Relaxed crystal structures

MnF3 (P3121), relaxed in r2SCAN+U:
{"group": "P3_121", "cell": {"a": 5.46, "c": 6.653}, "sites": [["Mn", "3a", 0.3261, 0, "1/3"], ["F", "3b", 0.8495, 0, "5/6"], ["F", "6c", 0.6332, 0.1418, 0.5029]]}
